Relaxed surfaces of MgHfGe3O9 (R-3)

Miller indices refer to the conventional cell with roughly a = 4.9 Å, c = 81.8 Å. A slab's termination, or an adsorbate's site, needn't be the most stable one. Unless it was free, the lattice is the bulk crystal's, which may come from another functional.

A (0001) slab (12 Ge, 4 Hf, 4 Mg and 36 O atoms), relaxed in r2SCAN with the first 37 atoms held:
56
Lattice="4.8924 0 0 -2.4462 4.237 0 0 0 41.5823" pbc="T T F"
Mg 2.446 1.412 12.107
O 0.63 1.359 12.984
O -1.584 3.012 12.984
O 0.954 4.102 12.984
Ge 0 2.825 13.96
Ge 0 0 14.16
O -0.75 1.44 15.082
O 1.575 2.867 15.082
O -0.824 4.167 15.082
Hf 2.446 1.412 16.326
O 0.721 1.41 17.548
O -1.586 2.907 17.548
O 0.865 4.157 17.548
Ge 0 0 18.584
Ge 0 2.825 18.577
O -0.727 1.413 19.61
O 1.586 2.9 19.61
O -0.859 4.16 19.61
Hf 2.446 1.412 20.838
O 0.726 1.412 22.064
O -1.586 2.902 22.064
O 0.86 4.16 22.064
Ge 0 0 23.095
Ge 0 2.825 23.094
O -0.726 1.412 24.125
O 1.586 2.902 24.125
O -0.86 4.159 24.125
Hf 2.446 1.412 25.351
O 0.727 1.411 26.579
O -1.588 2.902 26.579
O 0.86 4.161 26.579
Ge 0 0 27.612
Ge 0 2.825 27.605
O -0.721 1.415 28.641
O 1.582 2.905 28.641
O -0.861 4.154 28.641
Hf 2.446 1.412 29.863
Mg 0 0 7.96
O 0.895 1.607 8.353
O -1.502 2.659 8.353
O 0.607 4.209 8.353
Ge 2.446 1.412 9.313
Ge 0 2.825 9.494
O 1.775 0.055 10.49
O 3.958 1.51 10.49
O 1.606 2.673 10.49
Mg 0 0 11.405
O 0.78 1.412 31.139
O -1.613 2.855 31.139
O 0.833 4.206 31.139
Ge 0 0 32.176
Ge 0 2.825 32.176
O -0.579 1.412 33.223
O 1.513 3.029 33.223
O -0.934 4.032 33.223
Mg 2.446 1.412 33.516

A (10-11) slab (36 Ge, 12 Hf, 12 Mg and 108 O atoms), relaxed in r2SCAN:
168
Lattice="4.8924 0 0 -2.4462 27.3335 0 0 0 27.5971" pbc="T T F"
O 2.85 9.977 6.817
Mg 2.215 11.7 7.543
O 0.772 7.699 7.643
O 0.434 12.449 7.595
O 3.575 5.537 7.737
Ge 2.059 8.836 7.82
O 0.995 3.322 7.856
O 3.719 1.067 7.956
O -1.032 17.398 8.065
O -1.316 26.172 8.056
Ge 2.287 4.445 8.191
O -1.194 21.699 8.249
O 1.396 23.915 8.168
O 1.542 19.45 8.415
Ge -0.022 27.302 8.389
Ge 0.099 22.819 8.598
Ge 0.202 18.357 8.723
Ge 0.062 13.646 8.882
O 1.559 14.661 8.926
O 1.514 10.084 9.044
O 3.283 12.548 8.994
Hf -0.244 6.706 9.104
O 3.1 8.131 9.134
Mg -0.205 11.022 9.099
Hf -0.087 2.252 9.312
O 1.488 5.538 9.39
O 3.137 3.507 9.485
Mg 2.71 16.473 9.488
Hf 2.487 25.101 9.514
O 1.598 1.042 9.589
Hf 2.606 20.622 9.703
O 0.813 26.352 9.683
O -0.733 23.887 9.802
O -0.966 14.789 9.908
O 0.921 21.865 9.898
O 0.908 17.3 10.034
O -0.63 19.407 9.992
O 0.762 12.601 10.231
Ge 2.4 13.594 10.276
O 0.7 8.068 10.612
Ge 2.261 9.183 10.578
O 3.839 10.179 10.681
O 3.88 5.631 10.804
O 0.751 3.549 10.895
Ge 2.316 4.588 10.866
O 4 1.136 11
Ge 2.435 0.093 11.06
O -1.577 26.386 11.097
O 1.664 23.975 11.212
O -1.463 21.893 11.317
Ge 0.097 22.932 11.272
Ge 0.19 18.509 11.428
O 1.791 19.445 11.399
O 1.806 14.82 11.547
Mg 0.06 15.736 11.456
O -1.303 17.331 11.495
O 1.333 10.228 11.791
O 3.08 12.73 11.789
O 3.111 8.131 11.917
Mg -0.075 11.813 11.874
Ge -0.154 9.034 11.974
O 1.45 5.687 12.08
O 3.207 3.621 12.174
Ge -0.113 4.646 12.182
O 1.561 1.182 12.28
Ge -0.006 0.154 12.379
O 0.873 26.46 12.373
O -0.779 24.019 12.495
O 0.972 21.952 12.588
Ge 2.543 22.986 12.582
O 1.025 17.381 12.669
O -0.715 19.467 12.738
Ge 2.612 18.36 12.762
Ge 2.455 14.021 13.075
O -0.803 14.917 13.181
O -0.775 10.295 13.281
Mg 2.329 11.19 13.304
O 0.946 12.774 13.275
O 4.047 5.743 13.541
Hf 2.32 6.979 13.496
O 0.603 8.206 13.455
O 0.644 3.692 13.642
Hf 2.393 2.466 13.7
O 4.142 1.241 13.751
O -1.696 26.53 13.846
Hf 0.054 25.305 13.897
O 1.802 24.079 13.955
O 1.843 19.566 14.142
Hf 0.126 20.793 14.101
O -1.601 22.028 14.056
O 1.5 14.997 14.322
Mg 0.118 16.581 14.293
O 3.221 17.477 14.316
O 3.249 12.854 14.416
Ge -0.009 13.751 14.522
Ge -0.166 9.411 14.835
O 3.161 8.304 14.859
O 1.422 10.39 14.928
Ge -0.097 4.785 15.015
O 1.474 5.819 15.009
O 3.225 3.752 15.102
Ge 0.006 0.283 15.218
O 1.573 1.312 15.224
O 0.885 26.589 15.317
Ge 2.559 23.125 15.415
O -0.761 24.15 15.423
O 0.996 22.085 15.517
Ge 2.601 18.738 15.623
Mg 2.521 15.958 15.723
O -0.664 19.64 15.68
O -0.633 15.042 15.808
O 1.113 17.543 15.806
O 3.75 10.44 16.102
Mg 2.387 12.035 16.141
O 0.64 12.952 16.05
O 0.655 8.327 16.198
Ge 2.256 9.263 16.169
Ge 2.349 4.839 16.325
O 3.909 5.879 16.28
O 0.783 3.796 16.385
Ge 2.458 0.345 16.537
O 4.023 1.385 16.5
O -1.554 26.635 16.597
Ge 0.131 23.183 16.731
O 1.695 24.222 16.703
O -1.434 22.141 16.793
O -1.393 17.592 16.916
Ge 0.186 18.588 17.019
O 1.746 19.704 16.985
Ge 0.046 14.178 17.322
O 1.684 15.17 17.366
O 3.076 8.364 17.605
O 1.538 10.471 17.563
O 1.525 5.907 17.7
O 3.413 12.982 17.689
O 3.179 3.885 17.795
O 1.633 1.419 17.914
Hf -0.159 7.15 17.894
O 0.848 26.73 18.008
Hf -0.041 2.67 18.083
Mg -0.263 11.299 18.11
O -0.691 24.264 18.112
O 0.958 22.233 18.207
Hf 2.534 25.52 18.285
Mg 2.651 16.75 18.498
O -0.654 19.64 18.463
Hf 2.69 21.066 18.493
O -0.836 15.224 18.603
O 0.932 17.687 18.553
O 0.887 13.111 18.671
Ge 2.384 14.125 18.715
Ge 2.244 9.415 18.874
Ge 2.347 4.953 18.999
Ge 2.468 0.469 19.208
O 0.905 8.321 19.182
O 3.64 6.073 19.348
O 1.05 3.856 19.429
Ge 0.159 23.326 19.406
O 3.762 1.599 19.541
O 3.479 10.373 19.532
O -1.273 26.704 19.641
O 1.452 24.449 19.741
Ge 0.387 18.936 19.777
O -1.128 22.234 19.86
O 2.012 15.322 20.002
O 1.674 20.072 19.954
Mg 0.231 16.071 20.054
O -0.404 17.795 20.78

A (1 0 -1 10) slab (36 Ge, 12 Hf, 12 Mg and 108 O atoms), relaxed in r2SCAN:
168
Lattice="4.8924 0 0 0 30.7342 0 0 0 28.7144" pbc="T T F"
O 1.29 4.274 7.49
O 1.571 7.051 7.816
Ge 0.563 5.681 8.224
O 3.962 2.323 8.448
O 3.698 5.585 8.373
O 4.133 8.177 8.682
Hf 2.726 3.771 8.798
Ge 2.757 7.227 9.141
O 3.285 10.744 9.095
O 1.503 22.757 9.301
O 0.607 25.7 9.337
O 0.579 0.092 9.586
O 3.936 13.311 9.599
Mg 2.327 24.862 9.682
O 1.616 28.202 9.676
Hf 4.746 9.65 9.83
Ge 4.813 1.672 9.888
O 1.404 2.73 9.902
O 1.057 5.423 9.917
Mg 2.34 30.098 9.919
Ge 2.628 12.139 9.97
O 3.507 21.09 10.039
Ge 0.02 22.112 9.955
Ge 0.125 27.26 10.039
O 1.707 8.424 10.126
O 0.951 11.419 10.193
O 3.884 23.555 10.25
O 3.951 28.709 10.542
O 1.635 13.73 10.569
O 3.396 26.298 10.587
O 3.303 1.003 10.782
O 3.655 3.67 10.802
O 3.25 6.591 10.872
Ge 0.051 12.909 11.04
O 0.865 16.452 10.979
Ge 2.497 22.373 10.963
Mg 4.886 24.936 11.31
Ge 2.484 27.724 11.322
O 0.907 21.571 11.44
O 1.537 18.944 11.5
Mg 0.015 30.245 11.523
Ge 2.281 2.406 11.559
Hf 4.815 5.249 11.626
O 3.944 9.033 11.555
O 3.396 11.768 11.598
Hf 2.347 15.357 11.608
O 1.808 24.046 11.625
O 0.857 26.846 11.701
Ge 2.351 7.977 11.813
O 0.737 1.478 11.869
Ge 0.202 17.83 11.901
O 1.827 29.434 11.92
O 4.203 14.321 12.033
O 3.419 17.112 12.112
O 1.534 4.107 12.285
O 0.792 7.083 12.346
O 4.099 19.449 12.495
O 1.495 9.507 12.569
O 3.294 22.289 12.648
O 0.772 12.427 12.787
Ge 2.527 18.614 12.964
O 4.065 24.856 13.139
O 3.142 27.64 13.066
Ge 4.831 8.598 13.151
O 3.025 2.316 13.263
Hf 2.424 11.251 13.362
O 1.596 14.871 13.393
Hf 0.043 21.128 13.36
Ge 2.491 23.898 13.404
O 4.052 30.237 13.367
O 3.228 7.614 13.469
O 0.964 17.541 13.544
Mg 0.028 26.827 13.493
O 3.987 4.857 13.572
Mg 4.841 1.498 13.669
Ge 4.866 13.875 13.688
Ge 2.449 29.355 13.659
Ge 2.379 3.994 13.931
O 1.795 20.133 13.891
O 4.091 10.117 14.011
O 0.947 22.928 13.985
O 1.538 25.364 14.071
O 3.308 12.979 14.227
O 1.471 0.039 14.364
O 0.975 28.33 14.35
O 4.03 15.39 14.487
O 0.908 3.006 14.644
O 1.499 5.441 14.73
O 3.248 18.252 14.703
O 0.652 8.236 14.823
Ge 0.067 24.375 14.784
Ge 2.472 14.495 15.026
Mg 2.497 26.871 15.045
O 3.352 23.512 15.142
Ge 4.89 29.748 15.055
Mg 2.419 1.542 15.222
O 1.482 10.828 15.17
O 4.111 20.756 15.245
Ge 4.847 4.471 15.31
O 0.851 13.499 15.321
O 3.287 28.866 15.347
Hf 2.403 7.241 15.355
Hf 0.022 17.118 15.352
O 4.313 26.053 15.451
O 4.196 0.729 15.649
O 3.274 3.513 15.575
Ge 2.507 19.771 15.563
Ge 4.812 9.755 15.75
O 1.674 15.943 15.928
O 4.045 6.08 16.066
O 0.951 18.863 16.145
O 3.24 8.921 16.22
O 1.654 21.286 16.368
O 0.913 24.262 16.429
O 3.92 11.258 16.603
O 3.136 14.048 16.682
Ge 2.245 10.539 16.813
O 1.71 26.891 16.846
O 0.62 29.669 16.794
Ge 0.095 20.392 16.902
O 1.59 1.523 17.013
O 0.638 4.323 17.089
Hf 0.1 13.013 17.106
O 3.942 16.601 17.117
Hf 2.524 23.12 17.088
O 0.909 9.425 17.214
O 3.395 19.337 17.16
Ge 0.165 25.963 17.155
Mg 2.431 28.858 17.191
O 1.539 6.798 17.274
Ge 4.855 0.645 17.392
Mg 2.453 3.434 17.405
O 1.581 11.918 17.736
Ge 2.395 15.461 17.674
Ge 4.841 5.996 17.751
O 4.088 21.779 17.842
O 3.684 24.699 17.913
O 4.036 27.367 17.932
O 3.943 2.071 18.127
O 0.811 14.639 18.146
O 3.388 30.394 18.172
O 3.455 4.814 18.465
O 1.496 16.95 18.521
O 0.739 19.945 18.588
Ge 2.321 1.109 18.675
O 3.832 7.279 18.676
Ge 4.711 16.231 18.744
Ge 2.427 6.257 18.759
O 1.389 22.947 18.798
O 1.043 25.639 18.813
Ge 2.526 26.698 18.827
Mg 0.106 29.006 18.796
Hf 2.592 18.719 18.885
O 0.83 0.167 19.039
Mg 0.119 3.508 19.032
O 3.402 15.059 19.115
O 1.867 28.277 19.129
O 1.839 2.669 19.378
O 0.943 5.613 19.413
O 4.053 17.625 19.619
Ge 4.582 21.142 19.573
Hf 4.613 24.598 19.916
O 3.206 20.193 20.033
O 3.641 22.784 20.342
O 3.376 26.046 20.266
Ge 1.883 22.688 20.49
O 0.875 21.319 20.899
O 1.156 24.095 21.225

A (01-12) slab (36 Ge, 12 Hf, 12 Mg and 108 O atoms), relaxed in r2SCAN with the first 72 atoms held:
168
Lattice="4.8924 0 0 0 27.4428 0 0 0 28.6929" pbc="T T F"
O 4.032 -0.001 11.72
O 3.309 16.242 11.714
O 1.615 13.747 11.824
O 0.86 2.44 11.971
Ge 2.446 3.476 12.002
Ge 0 17.194 12.001
O 1.575 18.314 12.074
O 4.032 4.491 12.19
O 3.307 20.772 12.288
O 0.872 6.948 12.404
Ge 2.446 8.069 12.477
Ge 0 21.786 12.477
O 1.586 22.822 12.508
O 0.831 11.515 12.655
O 4.03 9.02 12.764
O 3.306 25.263 12.758
Ge 2.446 12.386 12.924
O 3.931 13.631 12.949
Ge 0 26.28 12.942
O 1.586 27.312 12.971
O 3.305 2.311 13.224
Mg 2.446 15.205 13.215
Ge 0 3.324 13.406
O 1.582 4.362 13.432
O 0.63 16.072 13.358
O 4.142 18.167 13.495
Hf 2.446 19.402 13.65
O 3.271 6.814 13.697
O 1.492 8.908 13.848
O 0.721 20.618 13.778
Ge 0 7.724 13.861
O 4.165 22.669 13.987
Mg 0 10.477 14.146
Hf 2.446 23.89 14.114
O 0.726 25.11 14.241
O 3.1 11.343 14.311
O 1.793 13.483 14.381
Mg 0 14.349 14.547
O 4.167 27.159 14.452
Hf 2.446 0.936 14.579
O 0.727 2.157 14.706
O 3.4 15.918 14.844
Ge 0 17.102 14.832
O 4.171 4.209 14.915
Hf 2.446 5.424 15.043
O 1.622 18.012 14.996
O 0.75 6.659 15.198
O 4.263 8.754 15.335
O 3.311 20.464 15.26
Ge 0 21.502 15.287
Mg 2.446 9.621 15.477
O 1.588 22.515 15.469
O 0.962 11.195 15.743
O 3.306 24.956 15.722
Ge 2.446 12.44 15.769
Ge 0 25.989 15.751
O 0.863 15.806 15.929
O 1.586 27.006 15.934
O 4.061 13.311 16.038
O 3.307 2.004 16.185
Ge 0 3.04 16.216
Ge 2.446 16.757 16.216
O 4.021 17.878 16.289
O 1.586 4.054 16.404
O 0.861 20.336 16.503
O 3.318 6.512 16.619
Ge 0 7.633 16.692
Ge 2.446 21.35 16.691
O 4.032 22.386 16.722
O 3.277 11.079 16.869
O 1.584 8.584 16.978
O 0.86 24.827 16.973
O 1.357 17.153 7.102
O 3.981 18.967 7.829
Ge 2.633 17.875 7.929
O 1.213 21.196 7.984
O 3.583 12.27 8.093
O 3.821 23.389 8.235
O 1.12 14.328 8.513
Ge 2.52 22.248 8.485
O 1.145 25.641 8.471
Mg 0.346 16.192 8.558
O 3.773 0.399 8.709
Ge 4.872 13.063 8.838
O 1.093 2.659 8.924
O 3.08 9.355 8.92
Ge 2.459 26.701 8.948
O 3.269 16.54 9.025
O 3.707 4.877 9.134
Hf 0.128 19.946 9.279
Ge 2.399 3.738 9.367
O 0.929 7.033 9.402
Mg 2.629 11.206 9.437
O 1.748 18.654 9.364
O 3.307 21.097 9.633
Ge 2.21 8.148 9.741
O 1.678 23.109 9.838
Hf 0.033 24.365 9.751
O 0.77 11.825 9.971
O 3.262 25.559 10.094
Hf 4.887 1.381 10.222
Mg 2.36 14.81 10.155
O 1.648 0.139 10.305
O 4.115 13.897 10.275
O 3.237 2.607 10.522
O 1.022 16.398 10.542
O 1.623 4.629 10.741
Hf 4.794 5.845 10.685
Ge 2.506 17.568 10.675
O 4.119 18.455 10.763
O 3.254 7.223 10.934
O 0.899 20.911 11.041
O 1.665 9.151 11.149
Ge 2.47 21.953 11.149
Mg 4.887 10.138 11.297
O 4.049 22.98 11.255
O 3.431 11.608 11.461
O 0.872 25.384 11.495
Ge 4.886 12.894 11.582
Ge 2.449 26.416 11.613
Ge 0.007 11.932 17.111
Ge 2.444 25.852 17.08
O 1.461 13.218 17.231
O 4.021 26.885 17.198
O 0.844 1.846 17.438
Mg 0.005 14.688 17.396
Ge 2.423 2.873 17.543
O 3.228 15.676 17.544
O 3.993 3.915 17.652
O 1.639 17.603 17.759
O 0.773 6.371 17.93
Ge 2.386 7.259 18.018
Hf 0.098 18.981 18.008
O 3.269 20.197 17.951
O 3.87 8.428 18.151
O 1.656 22.219 18.171
O 0.777 10.929 18.418
O 3.245 24.687 18.388
Mg 2.533 10.016 18.538
Hf 0.005 23.445 18.471
O 1.63 26.71 18.599
O 4.123 13.001 18.722
Hf 4.859 0.461 18.941
O 3.214 1.717 18.855
Ge 2.683 16.678 18.952
O 1.586 3.729 19.06
O 3.144 6.172 19.328
Mg 2.264 13.621 19.256
O 3.963 17.793 19.291
Ge 2.493 21.088 19.326
Hf 4.765 4.88 19.414
O 1.185 19.949 19.559
O 1.624 8.286 19.668
Ge 2.433 25.568 19.745
O 1.813 15.471 19.773
O 3.799 22.167 19.769
Ge 0.02 11.764 19.855
O 1.12 24.427 19.984
Mg 4.547 8.634 20.135
Ge 2.372 2.578 20.208
O 3.773 10.498 20.18
O 3.748 26.628 20.222
O 1.072 1.437 20.458
O 1.309 12.556 20.6
O 3.679 3.63 20.709
Ge 2.259 6.951 20.764
O 0.911 5.859 20.863
O 3.536 7.674 21.591
